Relaxed structures: Fd-3m LiZn(100) on Fm-3m TaN(100)

1 cell of LiZn(100) on 2 of TaN(100), with [01-1] along [001]; the film is strained by +2.1% and +2.1% in the plane and −2.4% along its normal. The learned potential PET-MAD placed the film on the substrate, for up to three pairs of terminations. DFT then relaxed up to 6 Å on each side of the interface, with the rest of the substrate held and the rest of the film rigid, and the same atoms of each slab alone.

The interface (8 Li, 12 N, 12 Ta and 8 Zn atoms), relaxed in r2SCAN+rVV10:
40
Lattice="3.1032 3.1032 0 -3.1032 3.1032 0 0 0 38.4" pbc="T T F"
N -0.277 3.003 7.376
N 2.826 3.003 7.376
Ta 1.272 1.448 7.738
Ta 1.272 4.551 7.738
Ta -0.238 3.025 9.663
Ta 2.865 3.025 9.663
N 1.314 1.476 9.914
N 1.314 4.58 9.914
N -0.301 3.011 11.918
N 2.802 3.011 11.918
Ta 1.259 1.462 12.129
Ta 1.259 4.565 12.129
Ta -0.092 3.061 14.129
Ta 2.846 3.215 14.118
N 1.305 4.764 14.342
N 1.445 1.51 14.353
N 2.818 3.167 16.344
N -0.136 3.017 16.356
Ta 1.412 1.46 16.596
Ta 1.261 4.711 16.56
Ta 2.974 3.024 18.579
Ta -0.269 3.167 18.607
N 1.431 4.574 18.698
N 1.282 1.616 18.755
Li 1.292 1.584 20.689
Zn 1.292 4.684 20.811
Zn -0.25 3.118 22.09
Li 2.854 3.12 22.174
Zn 1.299 1.568 23.57
Li 1.3 4.667 23.586
Li -0.256 3.119 25.035
Zn 2.847 3.119 25.046
Zn 1.291 4.675 26.544
Li 1.29 1.57 26.558
Li 2.84 3.123 27.942
Zn -0.261 3.126 28.042
Li 1.291 4.68 29.411
Zn 1.288 1.574 29.518
Zn 2.837 3.125 30.744
Li -0.264 3.128 31.187

The strained slab of Fd-3m LiZn(100) alone (8 Li and 8 Zn atoms), relaxed in r2SCAN+rVV10:
16
Lattice="3.1032 3.1032 0 -3.1032 3.1032 0 0 0 24" pbc="T T F"
Li 1.273 1.543 6.579
Zn 1.273 4.647 7.032
Zn -0.278 3.094 8.298
Li 2.824 3.095 8.383
Zn 1.274 1.542 9.759
Li 1.274 4.646 9.847
Li -0.277 3.093 11.239
Zn 2.825 3.093 11.243
Li 1.274 1.539 12.74
Zn 1.275 4.644 12.726
Li 2.824 3.092 14.124
Zn -0.276 3.094 14.224
Li 1.275 4.649 15.593
Zn 1.272 1.542 15.7
Zn 2.821 3.094 16.926
Li -0.279 3.096 17.369
